Relaxed surfaces of SbIr2Zn4Ni3Ge (P3m1)

Miller indices refer to the conventional cell with roughly a = 4.1 Å, c = 10.4 Å. A slab's termination, or an adsorbate's site, needn't be the most stable one. Unless it was free, the lattice is the bulk crystal's, which may come from another functional.

A (0001) slab (2 Ge, 4 Ir, 6 Ni, 2 Sb and 8 Zn atoms, net moment 0.1 μB), relaxed in r2SCAN with the first 11 atoms held:
22
Lattice="4.1488 0 0 -2.0744 3.593 0 0 0 33.4814" pbc="T T F"
Zn 0 2.395 6.046
Ir 2.074 1.198 6.98
Zn 0 0 7.406
Ni 0 2.395 8.596
Ge 2.074 1.198 9.401
Ni 0 0 10.016
Zn 0 2.395 10.998
Ni 2.074 1.198 11.796
Zn 0 0 12.511
Ir 0 2.395 13.553
Sb 2.074 1.198 14.665
Zn 0 2.395 16.317
Ir 2.074 1.198 17.324
Zn 0 0 17.875
Ni 0 2.395 18.923
Ge 2.074 1.198 19.81
Ni 0 0 20.409
Zn 0 2.395 21.389
Ni 2.074 1.198 22.21
Zn 0 0 22.889
Ir 0 2.395 23.905
Sb 2.074 1.198 24.948

A (0001) slab with H added as an adsorbate (6 Ge, 1 H, 12 Ir, 18 Ni, 6 Sb and 24 Zn atoms), relaxed in r2SCAN with the first 33 atoms held:
67
Lattice="0 7.1859 0 -6.2232 3.593 0 0 0 33.4814" pbc="T T F"
Sb -2.074 1.198 6.024
Sb -4.149 4.791 6.024
Sb 0 4.791 6.024
Ir -4.149 2.395 7.065
Ir 0 2.395 7.065
Ir -2.074 5.988 7.065
Zn 0 0 8.082
Zn -2.074 3.593 8.082
Zn -4.149 7.186 8.082
Ni -2.074 1.198 8.767
Ni -4.149 4.791 8.767
Ni 0 4.791 8.767
Zn -4.149 2.395 9.578
Zn 0 2.395 9.578
Zn -2.074 5.988 9.578
Ni 0 0 10.559
Ni -2.074 3.593 10.559
Ni -4.149 7.186 10.559
Ge -2.074 1.198 11.175
Ge -4.149 4.791 11.175
Ge 0 4.791 11.175
Ni -4.149 2.395 12.047
Ni 0 2.395 12.047
Ni -2.074 5.988 12.047
Zn 0 0 13.104
Zn -2.074 3.593 13.104
Zn -4.149 7.186 13.104
Ir -2.074 1.198 13.657
Ir -4.149 4.791 13.657
Ir 0 4.791 13.657
Zn -4.149 2.395 14.665
Zn 0 2.395 14.665
Zn -2.074 5.988 14.665
Sb -2.074 1.198 16.32
Sb -4.149 4.791 16.314
Sb 0 4.791 16.32
Ir -4.149 2.402 17.43
Ir -6.217 5.985 17.43
Ir -2.081 5.985 17.43
Zn -6.208 3.602 18.491
Zn -2.09 3.602 18.491
Zn -4.149 7.168 18.491
Ni -2.074 1.198 19.145
Ni 0 4.791 19.145
Ni -4.149 4.791 19.32
Zn -0.018 2.406 19.975
Zn -2.056 5.999 19.975
Zn -4.149 9.56 19.975
Ni -6.192 3.611 20.999
Ni -2.106 3.611 20.999
Ni -4.149 7.15 20.999
Ge -2.074 1.198 21.532
Ge 0 4.791 21.532
Ge -4.149 4.791 21.737
Ni -4.149 2.422 22.404
Ni -6.2 5.975 22.404
Ni -2.097 5.975 22.404
Zn -6.179 3.618 23.58
Zn -2.118 3.618 23.58
Zn -4.149 7.135 23.58
Ir -2.074 1.198 23.938
Ir 0 4.791 23.938
Ir -4.149 4.791 24.353
Zn -0.063 2.432 24.963
Zn -2.011 6.025 24.963
Zn -4.149 9.509 24.963
H -4.149 4.791 25.97

A (0001) slab with CO added as an adsorbate (1 C, 6 Ge, 12 Ir, 18 Ni, 1 O, 6 Sb and 24 Zn atoms), relaxed in r2SCAN with the first 33 atoms held:
68
Lattice="0 7.1859 0 -6.2232 3.593 0 0 0 33.4814" pbc="T T F"
Sb -2.074 1.198 6.024
Sb -4.149 4.791 6.024
Sb 0 4.791 6.024
Ir -4.149 2.395 7.065
Ir 0 2.395 7.065
Ir -2.074 5.988 7.065
Zn 0 0 8.082
Zn -2.074 3.593 8.082
Zn -4.149 7.186 8.082
Ni -2.074 1.198 8.767
Ni -4.149 4.791 8.767
Ni 0 4.791 8.767
Zn -4.149 2.395 9.578
Zn 0 2.395 9.578
Zn -2.074 5.988 9.578
Ni 0 0 10.559
Ni -2.074 3.593 10.559
Ni -4.149 7.186 10.559
Ge -2.074 1.198 11.175
Ge -4.149 4.791 11.175
Ge 0 4.791 11.175
Ni -4.149 2.395 12.047
Ni 0 2.395 12.047
Ni -2.074 5.988 12.047
Zn 0 0 13.104
Zn -2.074 3.593 13.104
Zn -4.149 7.186 13.104
Ir -2.074 1.198 13.657
Ir -4.149 4.791 13.657
Ir 0 4.791 13.657
Zn -4.149 2.395 14.665
Zn 0 2.395 14.665
Zn -2.074 5.988 14.665
Sb -2.074 1.198 16.32
Sb -4.149 4.791 16.312
Sb 0 4.791 16.32
Ir -4.149 2.402 17.43
Ir -6.217 5.985 17.43
Ir -2.081 5.985 17.43
Zn -6.193 3.611 18.503
Zn -2.105 3.611 18.503
Zn -4.149 7.151 18.503
Ni -2.074 1.198 19.097
Ni 0 4.791 19.097
Ni -4.149 4.791 19.407
Zn -0.039 2.418 19.977
Zn -2.035 6.011 19.977
Zn -4.149 9.536 19.977
Ni -6.142 3.64 21.019
Ni -2.155 3.64 21.019
Ni -4.149 7.092 21.019
Ge -2.074 1.198 21.478
Ge 0 4.791 21.478
Ge -4.149 4.791 21.871
Ni -4.149 2.413 22.409
Ni -6.208 5.979 22.409
Ni -2.09 5.979 22.409
Zn -6.129 3.647 23.585
Zn -2.169 3.647 23.585
Zn -4.149 7.077 23.585
Ir -2.074 1.198 23.88
Ir 0 4.791 23.88
Ir -4.149 4.791 24.684
Zn -0.15 2.482 24.935
Zn -1.925 6.075 24.935
Zn -4.149 9.408 24.935
C -4.149 4.791 26.518
O -4.149 4.791 27.673

A (0001) slab (6 Ge, 12 Ir, 18 Ni, 6 Sb and 24 Zn atoms), relaxed in r2SCAN with the first 33 atoms held:
66
Lattice="0 7.1859 0 -6.2232 3.593 0 0 0 33.4814" pbc="T T F"
Sb -2.074 1.198 6.024
Sb -4.149 4.791 6.024
Sb 0 4.791 6.024
Ir -4.149 2.395 7.065
Ir 0 2.395 7.065
Ir -2.074 5.988 7.065
Zn 0 0 8.082
Zn -2.074 3.593 8.082
Zn -4.149 7.186 8.082
Ni -2.074 1.198 8.767
Ni -4.149 4.791 8.767
Ni 0 4.791 8.767
Zn -4.149 2.395 9.578
Zn 0 2.395 9.578
Zn -2.074 5.988 9.578
Ni 0 0 10.559
Ni -2.074 3.593 10.559
Ni -4.149 7.186 10.559
Ge -2.074 1.198 11.175
Ge -4.149 4.791 11.175
Ge 0 4.791 11.175
Ni -4.149 2.395 12.047
Ni 0 2.395 12.047
Ni -2.074 5.988 12.047
Zn 0 0 13.104
Zn -2.074 3.593 13.104
Zn -4.149 7.186 13.104
Ir -2.074 1.198 13.657
Ir -4.149 4.791 13.657
Ir 0 4.791 13.657
Zn -4.149 2.395 14.665
Zn 0 2.395 14.665
Zn -2.074 5.988 14.665
Sb -2.074 1.198 16.319
Sb -4.149 4.791 16.319
Sb 0 4.791 16.319
Ir -4.149 2.395 17.434
Ir 0 2.395 17.434
Ir -2.074 5.988 17.434
Zn 0 0 18.485
Zn -2.075 3.593 18.485
Zn -4.149 7.186 18.485
Ni -2.074 1.198 19.194
Ni -4.149 4.791 19.193
Ni 0 4.791 19.194
Zn -4.149 2.396 19.972
Zn 0 2.395 19.972
Zn -2.075 5.988 19.972
Ni -0.001 0 21.005
Ni -2.074 3.593 21.005
Ni -4.149 7.187 21.005
Ge -2.074 1.198 21.598
Ge -4.149 4.791 21.597
Ge 0 4.791 21.598
Ni -4.149 2.396 22.393
Ni 0 2.395 22.393
Ni -2.075 5.988 22.393
Zn 0 0 23.586
Zn -2.075 3.593 23.586
Zn -4.149 7.186 23.586
Ir -2.074 1.198 24.018
Ir -4.149 4.791 24.018
Ir 0 4.791 24.018
Zn -4.149 2.395 24.946
Zn 0 2.395 24.946
Zn -2.074 5.988 24.946
